Relaxed surfaces of HgMg3Ag2 (P-3m1)

Miller indices refer to the conventional cell with roughly a = 4.7 Å, c = 5.8 Å. A slab's termination, or an adsorbate's site, needn't be the most stable one. Unless it was free, the lattice is the bulk crystal's, which may come from another functional.

A (10-12) slab (10 Ag, 5 Hg and 15 Mg atoms), relaxed in r2SCAN+rVV10:
30
Lattice="4.7047 0 0 0 9.9955 0 0 0 23.994" pbc="T T F"
Mg 2.352 8.334 7.138
Mg 2.352 1.7 7.21
Hg 0 3.366 7.173
Mg 2.352 5.029 7.209
Ag 0 6.768 7.439
Ag 0 9.935 7.358
Ag 2.352 6.652 9.516
Hg 2.352 0.017 9.586
Mg 0 1.71 9.613
Mg 0 5.013 9.617
Ag 2.352 3.419 9.711
Mg 0 8.367 9.684
Ag 0 3.31 11.906
Mg 2.352 1.707 11.997
Mg 2.352 5.037 12.003
Hg 0 6.705 11.997
Mg 2.352 8.372 11.991
Ag 0 0.104 12.088
Mg 0 5.043 14.31
Ag 2.352 9.991 14.283
Mg 0 1.704 14.381
Hg 2.352 3.397 14.408
Mg 0 8.397 14.377
Ag 2.352 6.758 14.478
Ag 0 3.475 16.636
Ag 0 6.642 16.555
Hg 0 0.048 16.821
Mg 2.352 1.714 16.784
Mg 2.352 8.381 16.785
Mg 2.352 5.076 16.856

A (11-20) slab (10 Ag, 5 Hg and 15 Mg atoms), relaxed in r2SCAN+rVV10:
30
Lattice="5.7887 0 0 0 8.1487 0 0 0 23.8093" pbc="T T F"
Mg 4.83 1.367 7.101
Hg 0 4.074 7.087
Mg 2.894 4.074 7.141
Mg 0.958 6.781 7.101
Ag 2.017 1.298 7.329
Ag 3.772 6.851 7.329
Hg 0 0 9.493
Mg 0.936 2.738 9.526
Ag 3.755 2.718 9.531
Ag 2.034 5.431 9.531
Mg 4.852 5.411 9.526
Mg 2.894 0 9.62
Mg 4.822 1.347 11.905
Ag 2.002 1.406 11.905
Hg 0 4.074 11.905
Mg 2.894 4.074 11.905
Ag 3.787 6.743 11.905
Mg 0.966 6.802 11.905
Mg 2.894 0 14.189
Hg 0 0 14.316
Mg 0.936 2.738 14.283
Ag 3.755 2.718 14.279
Ag 2.034 5.431 14.279
Mg 4.852 5.411 14.283
Ag 2.017 1.298 16.481
Ag 3.772 6.851 16.481
Mg 4.83 1.367 16.708
Hg 0 4.074 16.723
Mg 2.894 4.074 16.668
Mg 0.958 6.781 16.708

A (21-32) slab (16 Ag, 8 Hg and 24 Mg atoms), relaxed in r2SCAN+rVV10:
48
Lattice="7.4594 0 0 -1.525 10.9416 0 0 0 24.0063" pbc="T T F"
Mg 0.701 3.515 7.414
Mg 5.058 7.292 7.384
Hg -0.112 9.075 7.444
Mg 2.08 10.894 7.429
Ag 5.906 1.756 7.578
Ag 2.862 5.438 7.602
Hg 5.681 4.649 8.199
Mg 0.438 6.476 8.417
Ag 2.677 8.27 8.434
Ag 1.161 1.014 8.534
Mg 3.475 2.848 8.521
Mg 4.918 10.136 8.47
Mg 6.713 2.517 10.109
Ag 1.563 4.289 10.084
Mg 3.791 6.094 10.073
Mg 0.727 9.78 10.112
Hg 4.502 0.658 10.162
Ag 5.93 7.965 10.175
Hg 1.326 7.185 11.104
Ag 5.821 10.825 11.113
Mg 2.064 1.75 11.24
Mg 6.567 5.377 11.227
Mg 3.561 9.017 11.203
Ag 4.248 3.581 11.251
Mg 5.299 1.35 12.803
Mg 2.294 4.989 12.779
Ag 4.613 6.786 12.756
Mg -0.663 8.616 12.766
Hg 0.075 3.182 12.903
Ag 1.514 10.483 12.893
Ag 2.93 2.401 13.832
Hg 4.358 9.708 13.844
Mg 0.674 0.586 13.895
Mg 5.069 4.273 13.933
Ag -0.162 6.077 13.923
Mg 2.147 7.849 13.898
Mg 3.942 0.23 15.536
Mg 5.386 7.518 15.485
Ag 0.239 9.352 15.472
Ag 6.184 2.096 15.572
Mg 0.962 3.89 15.59
Hg 3.179 5.717 15.808
Ag 5.998 4.928 16.404
Ag 2.955 8.61 16.428
Hg 1.513 1.291 16.562
Mg 3.803 3.075 16.623
Mg 0.7 6.851 16.592
Mg 5.255 10.413 16.577

A (21-32) slab (24 Ag, 12 Hg and 36 Mg atoms), relaxed in r2SCAN+rVV10:
72
Lattice="7.4594 0 0 -1.525 10.9416 0 0 0 29.4443" pbc="T T F"
Mg 0.715 3.538 7.388
Mg 5.084 7.311 7.368
Hg -0.095 9.096 7.394
Mg 2.098 10.895 7.373
Ag 5.929 1.762 7.53
Ag 2.87 5.458 7.59
Hg 5.698 4.674 8.159
Ag 1.199 1.049 8.537
Mg 3.513 2.869 8.52
Mg 0.47 6.523 8.471
Ag 2.729 8.303 8.472
Mg 4.967 10.17 8.496
Mg 6.686 2.496 10.046
Ag 1.555 4.266 10.032
Hg 4.474 0.622 10.082
Mg 3.768 6.086 10.051
Ag 5.883 7.965 10.144
Mg 0.699 9.745 10.064
Mg 6.584 5.398 11.236
Hg 1.343 7.207 11.203
Ag 5.851 10.838 11.175
Mg 2.098 1.76 11.262
Ag 4.273 3.601 11.302
Mg 3.576 9.047 11.284
Mg 5.217 1.245 12.747
Mg 2.214 4.907 12.727
Ag 4.544 6.702 12.698
Mg -0.762 8.551 12.739
Hg -0.014 3.092 12.755
Ag 1.393 10.416 12.802
Ag 2.948 2.364 13.936
Mg 0.656 0.594 13.99
Mg 5.116 4.242 13.992
Ag -0.178 6.081 14.03
Mg 2.131 7.884 13.982
Hg 4.364 9.685 13.992
Ag 0.054 9.158 15.414
Mg 3.744 0.055 15.453
Ag 5.912 1.933 15.508
Mg 0.745 3.703 15.455
Hg 2.971 5.554 15.453
Mg 5.204 7.355 15.462
Ag 5.942 4.823 16.642
Hg 1.415 1.206 16.689
Mg 3.644 3.053 16.697
Mg 0.638 6.688 16.705
Ag 2.792 8.537 16.746
Mg 5.122 10.332 16.717
Ag 4.588 0.697 18.143
Mg 6.763 2.537 18.182
Mg 3.759 6.192 18.161
Hg 5.992 8.032 18.241
Mg 0.752 9.841 18.209
Ag 1.485 4.401 18.27
Ag 1.453 7.274 19.3
Ag 7.305 0.031 19.412
Mg 2.174 1.801 19.399
Hg 4.386 3.675 19.362
Mg 6.636 5.494 19.381
Mg 3.567 9.153 19.393
Mg 5.347 1.428 20.925
Ag 0.202 3.248 20.907
Mg 2.368 5.069 20.948
Ag 4.606 6.936 20.972
Mg -0.594 8.716 20.973
Hg 1.637 10.565 21.286
Ag 2.932 2.535 21.914
Ag 4.466 9.781 21.854
Mg 0.686 0.76 22.057
Mg 5.237 4.344 22.072
Hg -0.029 6.143 22.05
Mg 2.252 7.928 22.077

A (21-30) slab (14 Ag, 7 Hg and 21 Mg atoms), relaxed in r2SCAN+rVV10:
42
Lattice="5.7887 0 0 0 12.4474 0 0 0 24.6664" pbc="T T F"
Mg 0.994 11.412 7.268
Ag 3.84 11.356 7.466
Hg 5.709 8.816 7.649
Mg 2.816 8.752 7.679
Mg 4.827 6.174 8.168
Ag 2.01 6.139 8.401
Mg 0.89 3.57 8.6
Hg 5.503 1.011 8.795
Ag 3.713 3.644 8.839
Mg 2.663 0.939 9.122
Ag 2.109 10.618 9.81
Mg 4.944 10.67 9.82
Mg 0.971 7.977 10.309
Ag 3.798 8.007 10.295
Hg 0.015 5.295 10.78
Mg 2.923 5.373 10.915
Mg 4.818 2.61 11.236
Ag 1.981 2.723 11.255
Mg 0.889 0.047 11.717
Ag 3.699 12.44 11.682
Hg 0 9.78 12.333
Mg 2.894 9.78 12.333
Mg 4.9 7.066 12.949
Ag 2.09 7.12 12.984
Ag 3.807 4.39 13.412
Mg 0.971 4.503 13.43
Mg 2.866 1.74 13.752
Hg 5.774 1.818 13.886
Ag 1.991 11.553 14.371
Mg 4.818 11.583 14.357
Mg 0.845 8.89 14.847
Ag 3.68 8.942 14.856
Mg 3.126 6.174 15.544
Ag 2.076 3.469 15.827
Hg 0.286 6.102 15.872
Mg 4.899 3.542 16.066
Ag 3.778 0.974 16.265
Mg 0.961 0.939 16.498
Hg 0.08 10.744 17.018
Mg 2.973 10.808 16.988
Ag 1.949 8.205 17.2
Mg 4.794 8.148 17.399

A (22-41) slab (36 Ag, 18 Hg and 54 Mg atoms), relaxed in r2SCAN+rVV10:
108
Lattice="12.4968 0 0 -5.3135 15.4069 0 0 0 24.7735" pbc="T T F"
Hg -5.126 15.226 7.348
Mg 0.19 2.772 7.53
Mg -2.439 10.742 7.505
Mg 2.816 0.99 7.809
Mg 0.12 8.558 7.825
Ag -2.658 13.563 7.792
Ag 0.313 5.649 7.877
Mg 2.845 6.756 8.04
Mg 0.037 14.334 8.08
Ag 2.652 3.837 8.16
Hg 2.681 9.635 8.246
Ag 0.116 11.45 8.152
Hg 5.481 1.81 8.258
Mg 5.385 4.694 8.419
Mg 2.775 12.495 8.497
Mg 8.04 2.837 8.876
Ag 5.497 7.537 8.898
Mg 5.321 10.452 8.866
Ag 2.688 15.338 8.86
Hg 7.873 11.579 9.033
Mg 10.663 0.889 9.125
Mg 8.059 8.648 9.145
Ag 5.386 13.419 9.1
Hg 10.669 3.829 9.194
Ag 7.873 5.726 9.233
Mg -1.823 6.639 9.457
Ag -1.631 9.457 9.816
Mg -4.388 14.277 9.876
Ag 1.088 1.746 10.082
Mg -1.796 12.329 10.1
Mg 0.92 4.534 10.27
Ag 0.88 7.396 10.311
Ag -1.776 15.177 10.347
Mg 3.689 2.65 10.531
Hg 3.595 5.549 10.592
Mg 0.995 10.33 10.572
Hg 0.893 13.245 10.654
Mg 3.582 8.429 10.828
Mg 6.217 0.735 10.903
Ag 6.363 3.672 11.043
Ag 3.71 11.332 11.092
Mg 3.594 14.152 11.218
Ag 8.879 1.586 11.33
Mg 6.23 6.478 11.346
Ag 6.188 9.322 11.381
Mg 8.997 4.52 11.568
Mg 6.336 12.237 11.556
Hg 8.96 7.437 11.651
Hg 6.215 15.218 11.703
Mg 8.909 10.328 11.835
Mg 11.568 2.667 11.925
Ag -0.86 5.624 12.099
Mg -0.872 8.391 12.292
Ag -3.389 13.157 12.279
Mg 1.807 0.551 12.481
Ag -0.989 11.192 12.495
Ag 1.795 3.318 12.675
Mg 1.864 6.275 12.849
Mg -0.791 14.021 12.938
Hg 4.472 1.506 13.122
Hg 1.903 9.131 13.071
Mg 4.435 4.422 13.206
Mg 1.783 12.113 13.218
Mg 7.202 2.464 13.428
Ag 4.553 7.356 13.444
Ag 1.931 15.027 13.393
Mg 4.524 10.197 13.556
Ag 7.069 5.27 13.73
Ag 4.408 13.017 13.681
Mg 9.85 0.513 13.945
Mg 7.215 8.208 13.871
Hg 7.226 11.104 14.12
Hg 9.837 3.394 14.182
Mg 9.743 6.292 14.243
Mg 7.123 14.019 14.202
Ag -2.603 9.172 14.427
Ag 0.055 1.547 14.462
Mg 0.015 4.408 14.504
Ag -0.153 7.196 14.691
Mg -2.582 12.02 14.674
Mg 0.009 10.072 14.898
Ag -2.747 14.892 14.958
Mg 2.758 2.303 15.317
Ag 5.559 3.216 15.541
Mg 5.373 0.294 15.628
Hg 2.763 5.114 15.58
Mg 2.769 8.053 15.648
Ag 2.732 10.93 15.673
Hg 0.246 12.77 15.741
Ag 7.935 1.406 15.876
Mg 5.391 6.105 15.898
Ag 5.43 9.011 15.914
Mg 2.798 13.897 15.907
Mg 5.344 11.854 16.276
Mg 8.046 4.248 16.354
Hg 7.951 7.132 16.516
Hg 5.437 14.714 16.527
Ag -1.717 5.105 16.614
Ag 8.003 12.899 16.621
Mg 10.587 2.187 16.733
Mg 8.081 10.015 16.694
Mg 0.815 0.384 16.948
Ag 0.622 3.293 16.896
Mg -1.881 7.952 16.964
Ag -1.72 10.786 16.981
Mg 0.745 6.17 17.244
Mg -1.939 13.607 17.268
Hg 0.747 9.123 17.425

A (31-40) slab (20 Ag, 10 Hg and 30 Mg atoms), relaxed in r2SCAN+rVV10:
60
Lattice="5.7887 0 0 0 16.9629 0 0 0 26.0769" pbc="T T F"
Mg 1.018 16.111 7.314
Ag 3.87 16.067 7.525
Mg 2.83 13.524 7.967
Hg 5.719 13.589 7.958
Mg 0.936 3.874 8.359
Hg 5.509 1.331 8.619
Ag 3.777 3.828 8.56
Mg 4.791 11.037 8.692
Mg 2.666 1.262 8.942
Ag 1.97 11.029 8.922
Mg 0.837 8.5 9.336
Ag 3.665 8.594 9.57
Hg 5.444 5.978 9.773
Ag 2.147 15.571 9.937
Mg 2.605 5.948 10.045
Mg 4.979 15.65 9.951
Mg 0.985 13.029 10.686
Ag 3.811 13.069 10.682
Ag 2.106 3.238 10.941
Mg 4.946 3.205 10.905
Hg 0 10.414 11.376
Mg 2.909 10.513 11.497
Mg 0.951 0.654 11.65
Ag 3.754 0.67 11.609
Mg 4.789 7.777 12.034
Ag 1.954 7.895 12.031
Hg 0.037 15 12.542
Mg 2.932 15.043 12.548
Ag 3.699 5.165 12.64
Mg 0.873 5.246 12.675
Mg 4.916 12.37 13.402
Ag 2.09 12.45 13.437
Mg 2.857 2.572 13.529
Hg 5.752 2.616 13.535
Ag 3.835 9.72 14.046
Mg 1 9.838 14.043
Mg 4.838 16.961 14.427
Ag 2.034 16.945 14.468
Mg 2.88 7.102 14.579
Hg 0 7.201 14.701
Ag 3.682 14.377 15.136
Mg 0.842 14.411 15.172
Ag 1.978 4.546 15.395
Mg 4.803 4.587 15.391
Mg 3.183 11.667 16.032
Mg 0.81 1.965 16.126
Ag 3.642 2.044 16.14
Hg 0.345 11.637 16.304
Ag 2.124 9.021 16.507
Mg 4.952 9.115 16.741
Mg 3.123 16.354 17.134
Ag 3.818 6.586 17.155
Mg 0.998 6.578 17.385
Ag 2.012 13.787 17.517
Hg 0.28 16.284 17.458
Mg 4.853 13.741 17.718
Hg 0.07 4.026 18.119
Mg 2.959 4.092 18.11
Ag 1.919 1.548 18.552
Mg 4.771 1.505 18.763

A (21-31) slab (28 Ag, 14 Hg and 42 Mg atoms), relaxed in r2SCAN+rVV10:
84
Lattice="9.9955 0 0 -0.0617 14.9187 0 0 0 24.8174" pbc="T T F"
Mg 1.627 12.602 7.478
Mg 6.05 3.633 7.839
Ag 8.798 4.212 7.826
Mg 6.061 11.087 7.822
Ag 8.861 11.729 7.789
Hg 3.298 2.916 8.04
Hg 3.312 10.344 7.97
Mg 0.584 2.122 8.089
Mg 0.581 9.611 8.069
Ag 7.81 9.036 8.53
Mg 5.048 0.717 8.606
Ag 7.796 1.576 8.57
Mg 5.056 8.187 8.616
Ag 2.335 0.033 8.927
Mg 9.549 6.741 8.96
Ag 2.318 7.521 8.995
Mg 9.497 14.19 9.044
Hg 6.762 13.506 9.085
Hg 6.804 6.041 9.153
Ag 1.146 4.553 9.63
Mg 3.963 5.252 9.599
Mg 3.928 12.712 9.604
Ag 0.968 11.905 10.099
Mg 8.215 11.174 10.342
Mg 8.31 3.742 10.387
Ag 5.59 2.84 10.592
Ag 5.509 10.312 10.565
Mg 2.73 2.267 10.75
Mg 2.72 9.694 10.744
Hg 0.002 1.471 10.888
Hg -0.035 8.921 10.883
Mg 7.245 0.661 11.172
Mg 7.182 8.152 11.161
Ag 4.424 0.132 11.341
Ag 4.387 7.527 11.333
Mg 1.683 6.665 11.557
Mg 1.683 14.206 11.595
Ag 8.985 6.008 11.817
Ag 9.002 13.392 11.838
Mg 6.096 12.743 12.005
Mg 6.117 5.218 12.131
Hg 3.322 4.465 12.409
Hg 3.291 11.924 12.409
Mg 0.526 3.711 12.686
Mg 0.486 11.105 12.812
Ag 7.654 2.921 13
Ag 7.575 10.456 12.98
Mg 4.898 9.642 13.222
Mg 4.96 2.264 13.26
Ag 2.256 1.402 13.484
Ag 2.219 8.797 13.476
Mg 9.394 8.268 13.645
Mg 9.457 0.777 13.656
Hg 6.678 0.009 13.934
Hg 6.641 7.458 13.93
Mg 3.913 6.662 14.068
Mg 3.861 14.154 14.074
Ag 1.054 6.089 14.225
Ag 1.072 13.536 14.252
Mg 8.329 5.187 14.431
Mg 8.362 12.674 14.476
Ag 5.613 11.943 14.719
Mg 2.68 3.677 15.218
Ag 5.497 4.376 15.188
Mg 2.654 11.136 15.214
Hg 9.834 2.888 15.665
Hg 9.815 10.342 15.732
Ag 4.325 1.408 15.822
Mg 7.08 9.658 15.773
Mg 7.09 2.188 15.858
Ag 4.308 8.897 15.891
Mg 1.587 0.742 16.201
Ag 8.843 7.354 16.247
Mg 1.595 8.212 16.212
Ag 8.767 14.812 16.288
Mg 6.059 6.808 16.729
Mg 6 14.237 16.749
Hg 3.345 6.013 16.778
Hg 3.269 13.504 16.847
Ag 7.841 4.718 16.991
Mg 0.593 5.297 16.979
Ag 7.716 12.119 17.028
Mg 0.52 12.761 16.996
Mg 4.954 11.246 17.339

A (21-33) slab (36 Ag, 18 Hg and 54 Mg atoms), relaxed in r2SCAN+rVV10:
108
Lattice="12.4474 0 0 1.7782 14.8125 0 0 0 25.2327" pbc="T T F"
Hg 12.327 0.169 7.254
Mg 4.341 13.787 7.5
Mg 3.595 6.361 7.624
Mg 8.827 4.275 7.927
Ag 6.998 12.709 7.901
Ag 6.163 5.323 8.027
Mg 9.715 11.739 7.972
Mg 1.8 2.103 8.16
Ag 11.495 3.117 8.157
Mg 2.666 9.474 8.236
Hg 4.409 0.931 8.315
Ag 12.361 10.697 8.251
Hg 5.345 8.412 8.351
Mg 8.012 7.304 8.599
Mg 8.855 14.651 8.584
Ag 11.67 13.601 8.779
Mg 0.923 5.098 8.861
Ag 10.672 6.048 8.923
Mg 1.862 12.544 8.886
Ag 4.562 11.448 9.038
Hg 9.041 1.733 9.101
Ag 3.702 4.056 9.116
Mg 6.322 2.85 9.264
Hg 9.923 9.235 9.29
Mg 7.204 10.328 9.33
Mg 12.505 8.162 9.511
Mg 11.609 0.839 9.902
Ag 2.57 7.113 10.072
Ag 3.548 14.493 10.193
Mg 6.147 13.508 10.314
Mg 5.23 6.19 10.437
Ag 7.897 5.157 10.503
Ag 8.78 12.577 10.571
Mg 10.599 3.907 10.672
Mg 11.461 11.451 10.707
Hg 0.886 2.938 10.825
Hg 1.684 10.298 10.814
Mg 3.538 1.82 10.996
Mg 4.404 9.208 11.059
Ag 6.188 0.626 11.31
Ag 7.102 8.073 11.319
Mg 10.705 14.508 11.332
Ag 12.479 6.066 11.427
Mg 9.782 7.08 11.352
Ag 13.409 13.411 11.512
Mg 2.719 4.895 11.8
Mg 3.6 12.218 11.807
Hg 5.439 3.738 11.906
Mg 8.094 2.683 12.014
Hg 6.319 11.173 11.977
Mg 8.989 10.113 12.079
Ag 11.633 8.964 12.23
Ag 10.707 1.587 12.482
Mg 0.889 0.62 12.616
Mg 1.778 8.026 12.616
Ag 5.296 14.464 12.751
Ag 4.371 7.088 13.003
Mg 7.014 5.938 13.154
Mg 7.91 13.369 13.219
Hg 9.685 4.878 13.255
Hg 10.565 12.314 13.327
Mg 12.404 3.833 13.426
Mg 13.284 11.156 13.433
Ag 2.595 2.641 13.721
Ag 3.525 9.985 13.805
Ag 8.038 0.613 13.923
Mg 5.299 1.544 13.901
Ag 8.902 7.979 13.914
Mg 6.222 8.972 13.881
Mg 11.6 6.844 14.173
Mg 12.466 14.232 14.236
Hg 1.873 5.753 14.419
Hg 2.671 13.114 14.407
Mg 4.543 4.6 14.526
Mg 5.405 12.145 14.561
Ag 7.224 3.475 14.662
Ag 8.107 10.895 14.73
Mg 10.774 9.862 14.796
Mg 9.857 2.543 14.918
Ag 12.455 1.559 15.04
Ag 13.434 8.939 15.161
Mg 2.617 0.4 15.331
Mg 3.499 7.89 15.722
Mg 8.8 5.724 15.902
Hg 6.081 6.817 15.942
Mg 9.682 13.202 15.969
Ag 12.301 11.995 16.117
Hg 6.963 14.319 16.132
Ag 11.442 4.604 16.195
Mg 1.695 3.508 16.347
Ag 5.332 10.004 16.31
Mg 2.633 10.953 16.371
Ag 4.334 2.45 16.454
Mg 7.149 1.401 16.648
Mg 7.991 8.747 16.634
Hg 9.817 0.308 16.918
Hg 10.659 7.64 16.881
Ag 3.642 5.355 16.981
Mg 0.891 6.578 16.996
Ag 4.509 12.935 17.076
Mg 1.757 13.949 17.072
Ag 9.841 10.728 17.206
Ag 9.006 3.343 17.332
Mg 6.288 4.313 17.261
Mg 7.177 11.777 17.305
Mg 12.409 9.691 17.609
Mg 11.663 2.265 17.732
Hg 1.899 1.07 17.978

A (21-30) slab (28 Ag, 14 Hg and 42 Mg atoms), relaxed in r2SCAN+rVV10 with the first 32 atoms held:
84
Lattice="5.7887 0 0 0 24.8947 0 0 0 25.1797" pbc="T T F"
Ag 2.025 6.224 10.793
Mg 4.832 6.224 10.793
Ag 2.025 18.671 10.793
Mg 4.832 18.671 10.793
Mg 0.957 3.556 11.307
Ag 3.764 3.556 11.307
Mg 0.957 16.004 11.307
Ag 3.764 16.004 11.307
Hg 0 0.889 11.82
Mg 2.894 0.889 11.82
Hg 0 13.336 11.82
Mg 2.894 13.336 11.82
Ag 2.025 10.669 12.333
Mg 4.832 10.669 12.333
Ag 2.025 23.117 12.333
Mg 4.832 23.117 12.333
Mg 0.957 8.002 12.847
Ag 3.764 8.002 12.847
Mg 0.957 20.449 12.847
Ag 3.764 20.449 12.847
Hg 0 5.335 13.36
Mg 2.894 5.335 13.36
Hg 0 17.782 13.36
Mg 2.894 17.782 13.36
Ag 2.025 2.667 13.873
Mg 4.832 2.667 13.873
Ag 2.025 15.115 13.873
Mg 4.832 15.115 13.873
Mg 0.957 0 14.386
Ag 3.764 0 14.386
Mg 0.957 12.447 14.386
Ag 3.764 12.447 14.386
Hg 0.104 24.784 7.294
Mg 2.962 24.805 7.311
Mg 4.816 22.139 7.576
Mg 4.845 9.759 7.81
Ag 1.991 22.158 7.85
Ag 2.033 9.638 7.976
Mg 0.93 7.061 8.125
Mg 0.946 19.505 8.126
Ag 3.767 7.158 8.347
Ag 3.764 19.618 8.324
Hg 0.004 4.44 8.649
Mg 2.896 4.442 8.686
Hg 0.021 16.86 8.668
Mg 2.914 16.904 8.692
Ag 1.904 1.808 9.19
Mg 4.768 1.812 9.168
Mg 4.815 14.219 9.165
Ag 1.989 14.266 9.353
Mg 0.881 11.63 9.636
Ag 3.673 11.641 9.626
Mg 1.028 23.999 9.837
Ag 3.855 23.959 9.82
Hg 0 21.342 10.202
Hg 0.096 8.864 10.31
Mg 2.896 21.334 10.328
Mg 2.984 8.924 10.375
Mg 2.805 9.747 14.804
Hg 5.693 9.807 14.87
Mg 2.892 22.232 14.852
Hg 0 22.224 14.978
Mg 4.76 19.566 15.342
Ag 1.933 19.607 15.36
Mg 4.908 7.041 15.544
Ag 2.115 7.03 15.554
Ag 3.8 4.405 15.827
Mg 0.974 4.452 16.015
Mg 1.021 16.86 16.012
Ag 3.885 16.863 15.99
Mg 2.875 1.768 16.488
Hg 5.767 1.811 16.512
Mg 2.893 14.23 16.493
Hg 5.785 14.231 16.531
Ag 2.022 11.513 16.833
Ag 2.025 23.948 16.856
Mg 4.859 11.611 17.054
Mg 4.843 24.061 17.054
Ag 3.755 9.033 17.204
Ag 3.798 21.408 17.33
Mg 0.943 8.912 17.37
Mg 0.972 21.427 17.604
Mg 2.827 18.761 17.869
Hg 5.685 18.782 17.885

A (22-41) slab (18 Ag, 9 Hg and 27 Mg atoms), relaxed in r2SCAN+rVV10 with the first 20 atoms held:
54
Lattice="8.1487 0 0 4.0744 11.814 0 0 0 24.5831" pbc="T T F"
Mg 6.791 4.267 10.467
Hg 4.074 5.204 10.658
Mg 9.507 6.142 10.848
Ag 6.791 7.189 11.061
Mg 4.074 8.041 11.234
Ag 9.507 8.893 11.407
Mg 6.791 9.94 11.62
Hg 4.074 10.877 11.81
Mg 5.432 0.001 12.001
Ag 2.716 1.048 12.214
Mg 8.149 1.9 12.387
Ag 5.432 2.752 12.56
Mg 2.716 3.799 12.773
Hg 8.149 4.736 12.963
Mg 5.432 5.673 13.154
Ag 2.716 6.721 13.366
Mg 8.149 7.572 13.539
Ag 5.432 8.424 13.712
Mg 10.865 9.471 13.925
Hg 8.149 10.409 14.116
Hg 0.21 0.057 7.278
Mg 5.536 1.023 7.483
Mg 8.153 2.892 7.742
Ag 2.757 1.943 7.796
Ag 5.387 3.706 8.086
Mg 2.731 4.749 8.068
Hg 8.16 5.689 8.26
Mg 5.441 6.625 8.468
Ag 2.754 7.576 8.85
Mg 8.134 8.467 8.877
Ag 5.364 9.414 9.111
Mg 10.816 10.385 9.228
Hg 8.038 11.26 9.235
Mg 1.377 0.469 9.779
Ag 6.813 1.538 10
Mg 4.09 2.318 10.148
Ag 1.352 3.243 10.251
Mg 5.41 11.325 14.292
Ag 6.755 0.569 14.492
Mg 4.028 1.483 14.582
Ag 1.289 2.287 14.869
Mg 6.853 3.352 15.212
Hg 4.249 4.35 15.54
Mg 9.557 5.179 15.517
Ag 6.832 6.258 15.563
Mg 4.062 7.131 15.895
Ag 9.456 7.956 15.916
Mg 6.808 8.96 16.315
Hg 4.114 9.904 16.526
Ag 2.761 0.01 16.673
Mg 9.521 10.722 16.714
Ag 5.33 1.644 16.92
Mg 8.134 0.886 16.955
Mg 2.718 2.7 17.201

A (11-21) slab (20 Ag, 10 Hg and 30 Mg atoms), relaxed in r2SCAN+rVV10:
60
Lattice="7.4594 0 0 1.4423 13.6516 0 0 0 25.2963" pbc="T T F"
Hg 8.718 13.432 7.347
Mg 2.234 1.595 7.738
Mg 6.781 8.594 7.705
Ag 1.432 10.453 8.124
Ag 4.46 3.372 8.221
Mg 3.664 12.189 8.292
Mg 6.667 5.302 8.365
Ag 4.553 0.343 8.641
Ag 1.415 7.222 8.773
Mg 6.82 2.147 8.939
Mg 3.729 8.999 8.916
Hg 1.627 4.034 9.036
Hg 6.004 10.91 9.014
Mg 3.784 5.781 9.565
Mg 8.154 12.504 9.939
Ag 6.036 7.414 10.075
Ag 1.545 0.516 10.332
Mg 8.135 9.345 10.498
Mg 3.649 2.353 10.579
Ag 5.813 4.189 10.868
Ag 2.894 11.091 10.88
Mg 0.739 5.924 11.186
Mg 5.239 12.788 11.212
Hg 6.02 1.066 11.534
Hg 2.932 7.841 11.486
Mg 0.81 2.829 11.818
Mg 5.212 9.629 11.804
Ag 3.117 4.585 12.226
Ag 7.497 11.312 12.43
Mg 5.235 6.377 12.534
Mg 2.183 13.106 12.763
Ag 7.381 8.171 12.866
Ag 2.859 1.247 13.071
Mg 5.166 3.002 13.478
Mg 2.207 9.854 13.492
Hg 7.415 4.766 13.763
Hg 4.486 11.642 13.81
Mg 2.18 6.695 14.084
Mg 6.679 13.559 14.11
Ag 7.622 1.642 14.429
Ag 4.524 8.392 14.417
Mg 2.327 3.478 14.717
Mg 6.743 10.138 14.798
Ag 4.431 5.316 14.965
Ag 1.382 12.069 15.221
Mg 6.724 6.979 15.358
Mg 2.192 0.051 15.731
Hg 4.349 1.797 16.26
Hg 1.414 8.573 16.283
Mg 6.616 3.685 16.358
Mg 3.689 10.484 16.381
Ag 6.003 12.261 16.523
Ag 1.423 5.488 16.655
Mg 6.768 0.53 16.932
Mg 3.754 7.294 17.004
Ag 1.515 2.46 17.075
Ag 5.986 9.03 17.173
Mg 3.742 4.237 17.559
Mg 8.097 10.889 17.592
Hg 6.16 6.051 17.949
